Relaxed structures: F-43m CdSe(110) on F-43m InAs(110)

1 cell of CdSe(110) on 1 of InAs(110), with [1-10] along [1-10]; the film is strained by −0.4% and −0.4% in the plane and +0.4% along its normal. The learned potential PET-MAD placed the film on the substrate, for up to three pairs of terminations. DFT then relaxed up to 6 Å on each side of the interface, with the rest of the substrate held and the rest of the film rigid, and the same atoms of each slab alone.

The strained slab of F-43m CdSe(110) alone (11 Cd and 11 Se atoms), relaxed in r2SCAN+rVV10:
22
Lattice="4.3047 0 0 0 6.0877 0 0 0 35.84" pbc="T T F"
Se 4.263 4.937 6.897
Cd 2.109 3.721 7.634
Cd 4.261 0.215 9.131
Se 2.108 1.747 9.309
Se 4.261 4.823 11.376
Cd 2.11 3.288 11.469
Cd 4.257 0.197 13.582
Se 2.104 1.731 13.581
Cd 2.104 3.241 15.751
Se 4.257 4.775 15.75
Cd 4.257 0.197 17.92
Se 2.104 1.731 17.919
Cd 2.104 3.241 20.088
Se 4.257 4.775 20.087
Cd 4.257 0.197 22.257
Se 2.104 1.731 22.256
Cd 2.109 3.282 24.373
Se 4.26 4.82 24.459
Se 2.11 1.742 26.534
Cd 4.263 0.208 26.705
Cd 2.111 3.72 28.209
Se 4.264 4.944 28.943
